Relaxed surfaces of Co15Pt56Ir (Cm)

Miller indices refer to the conventional cell with roughly a = 9.5 Å, b = 16.5 Å, c = 13.4 Å, beta = 90.0°. A slab's termination, or an adsorbate's site, needn't be the most stable one. Unless it was free, the lattice is the bulk crystal's, which may come from another functional.

A (001) slab (15 Co, 1 Ir and 56 Pt atoms, net moment 48.7 μB), relaxed in RPBE with the first 36 atoms held:
72
Lattice="9.608 0 0 4.804 8.3216 0 0 0 25.6134" pbc="T T F"
Pt 1.579 0 5.936
Pt 6.385 0 5.927
Pt 8.813 1.371 5.937
Pt 11.215 2.788 5.926
Pt 6.411 5.533 5.926
Pt 13.617 6.951 5.937
Pt 4.029 1.382 5.955
Pt 6.392 2.802 5.955
Pt 3.981 4.139 5.955
Pt 8.785 4.183 5.955
Pt 11.196 5.52 5.955
Pt 8.833 6.94 5.955
Co 9.601 0 8.115
Co 4.802 2.775 8.126
Co 9.606 5.546 8.126
Co 4.779 0 8.185
Pt 2.46 1.397 8.211
Pt 7.163 1.435 8.214
Pt 9.584 2.831 8.213
Co 7.214 4.14 8.185
Co 12.018 4.181 8.185
Pt 4.78 5.491 8.213
Pt 7.264 6.925 8.211
Pt 11.967 6.887 8.214
Co 3.236 0 10.32
Co 7.986 2.806 10.324
Co 12.79 5.515 10.324
Pt 7.996 0 10.382
Pt 0.804 1.392 10.38
Pt 5.557 1.365 10.362
Pt 3.202 2.819 10.36
Pt 5.641 4.135 10.362
Pt 10.445 4.186 10.362
Pt 8.006 5.502 10.36
Pt 5.608 6.93 10.38
Pt 10.361 6.957 10.362
Pt 1.601 0 12.608
Pt 4.009 1.382 12.621
Pt 8.804 1.388 12.612
Pt 6.401 2.782 12.625
Pt 3.992 4.154 12.625
Pt 8.796 4.167 12.625
Pt 11.205 5.54 12.625
Pt 8.813 6.939 12.621
Pt 13.608 6.934 12.612
Co 6.404 0 12.665
Co 11.205 2.787 12.664
Co 6.401 5.535 12.664
Pt 2.392 1.396 14.841
Pt 7.198 1.379 14.845
Pt 9.614 2.772 14.845
Pt 4.81 5.55 14.845
Pt 7.196 6.926 14.841
Pt 12.002 6.942 14.845
Pt 4.813 0 14.857
Co 9.597 0 14.932
Pt 7.199 4.17 14.859
Pt 12.003 4.151 14.859
Co 4.805 2.781 14.958
Co 9.609 5.54 14.958
Ir 3.2 0 17.094
Pt 8.027 0 17.164
Pt 0.806 1.362 17.164
Pt 5.579 1.391 17.17
Pt 3.215 2.752 17.17
Pt 8.004 2.774 17.222
Pt 5.591 4.144 17.17
Pt 10.395 4.178 17.17
Pt 12.808 5.548 17.222
Pt 8.019 5.569 17.17
Pt 10.383 6.931 17.17
Pt 5.61 6.96 17.164

A (001) slab with H2O added as an adsorbate (15 Co, 2 H, 1 Ir, 1 O and 56 Pt atoms, net moment 47.6 μB), relaxed in RPBE with the first 36 atoms held:
75
Lattice="9.608 0 0 4.804 8.3216 0 0 0 25.6134" pbc="T T F"
Pt 1.579 0 5.936
Pt 6.385 0 5.927
Pt 8.813 1.371 5.937
Pt 11.215 2.788 5.926
Pt 6.411 5.533 5.926
Pt 13.617 6.951 5.937
Pt 4.029 1.382 5.955
Pt 6.392 2.802 5.955
Pt 3.981 4.139 5.955
Pt 8.785 4.183 5.955
Pt 11.196 5.52 5.955
Pt 8.833 6.94 5.955
Co 9.601 0 8.115
Co 4.802 2.775 8.126
Co 9.606 5.546 8.126
Co 4.779 0 8.185
Pt 2.46 1.397 8.211
Pt 7.163 1.435 8.214
Pt 9.584 2.831 8.213
Co 7.214 4.14 8.185
Co 12.018 4.181 8.185
Pt 4.78 5.491 8.213
Pt 7.264 6.925 8.211
Pt 11.967 6.887 8.214
Co 3.236 0 10.32
Co 7.986 2.806 10.324
Co 12.79 5.515 10.324
Pt 7.996 0 10.382
Pt 0.804 1.392 10.38
Pt 5.557 1.365 10.362
Pt 3.202 2.819 10.36
Pt 5.641 4.135 10.362
Pt 10.445 4.186 10.362
Pt 8.006 5.502 10.36
Pt 5.608 6.93 10.38
Pt 10.361 6.957 10.362
Pt 1.604 0 12.62
Pt 4.01 1.379 12.634
Pt 8.806 1.388 12.611
Pt 6.402 2.782 12.622
Pt 3.994 4.153 12.622
Pt 8.798 4.168 12.622
Pt 11.206 5.54 12.622
Pt 8.814 6.943 12.634
Pt 13.61 6.934 12.611
Co 6.402 0 12.662
Co 11.208 2.785 12.663
Co 6.404 5.537 12.663
Pt 7.199 1.377 14.836
Pt 9.618 2.774 14.835
Pt 7.199 4.171 14.85
Pt 12.003 4.151 14.85
Pt 4.814 5.548 14.835
Pt 12.003 6.944 14.836
Pt 4.807 0 14.881
Co 9.599 0 14.921
Pt 2.396 1.392 14.861
Co 4.807 2.78 14.949
Co 9.611 5.541 14.949
Pt 7.2 6.93 14.861
Ir 3.21 0 17.158
Pt 8.025 0 17.157
Pt 0.792 1.37 17.158
Pt 5.596 1.403 17.161
Pt 3.221 2.771 17.163
Pt 8.009 2.774 17.218
Pt 5.597 4.15 17.165
Pt 10.401 4.172 17.165
Pt 3.205 5.547 17.218
Pt 8.025 5.551 17.163
Pt 10.4 6.918 17.161
Pt 5.596 6.952 17.158
O 3.142 0 19.501
H 2.572 0.774 19.67
H 7.376 7.548 19.67

A (001) slab with NH3 added as an adsorbate (15 Co, 3 H, 1 Ir, 1 N and 56 Pt atoms, net moment 47.5 μB), relaxed in RPBE with the first 36 atoms held:
76
Lattice="9.608 0 0 4.804 8.3216 0 0 0 25.6134" pbc="T T F"
Pt 1.579 0 5.936
Pt 6.385 0 5.927
Pt 8.813 1.371 5.937
Pt 11.215 2.788 5.926
Pt 6.411 5.533 5.926
Pt 13.617 6.951 5.937
Pt 4.029 1.382 5.955
Pt 6.392 2.802 5.955
Pt 3.981 4.139 5.955
Pt 8.785 4.183 5.955
Pt 11.196 5.52 5.955
Pt 8.833 6.94 5.955
Co 9.601 0 8.115
Co 4.802 2.775 8.126
Co 9.606 5.546 8.126
Co 4.779 0 8.185
Pt 2.46 1.397 8.211
Pt 7.163 1.435 8.214
Pt 9.584 2.831 8.213
Co 7.214 4.14 8.185
Co 12.018 4.181 8.185
Pt 4.78 5.491 8.213
Pt 7.264 6.925 8.211
Pt 11.967 6.887 8.214
Co 3.236 0 10.32
Co 7.986 2.806 10.324
Co 12.79 5.515 10.324
Pt 7.996 0 10.382
Pt 0.804 1.392 10.38
Pt 5.557 1.365 10.362
Pt 3.202 2.819 10.36
Pt 5.641 4.135 10.362
Pt 10.445 4.186 10.362
Pt 8.006 5.502 10.36
Pt 5.608 6.93 10.38
Pt 10.361 6.957 10.362
Pt 1.605 0 12.626
Pt 4.009 1.379 12.64
Pt 8.807 1.388 12.611
Pt 6.402 2.781 12.623
Pt 3.993 4.154 12.623
Pt 8.797 4.168 12.623
Pt 11.206 5.541 12.624
Pt 4.003 6.934 12.611
Pt 8.813 6.942 12.64
Co 6.403 0 12.66
Co 11.208 2.785 12.661
Co 6.404 5.537 12.66
Pt 7.197 1.377 14.837
Pt 9.618 2.772 14.838
Pt 4.814 5.55 14.838
Pt 12.001 6.945 14.838
Pt 4.806 0 14.89
Co 9.601 0 14.924
Pt 2.399 1.388 14.873
Co 4.805 2.779 14.948
Pt 2.394 4.149 14.851
Pt 7.198 4.173 14.851
Co 9.609 5.543 14.948
Pt 7.203 6.934 14.873
Ir 3.201 0 17.232
Pt 8.022 0.001 17.162
Pt 5.597 1.405 17.166
Pt 10.395 1.371 17.158
Pt 3.22 2.774 17.165
Pt 8.005 2.774 17.223
Pt 5.594 4.149 17.169
Pt 10.399 4.173 17.169
Pt 8.024 5.547 17.165
Pt 12.809 5.548 17.223
Pt 10.401 6.918 17.167
Pt 5.592 6.951 17.159
N 3.193 0.001 19.376
H 4.146 0.109 19.729
H 2.62 0.776 19.718
H 7.608 7.443 19.724
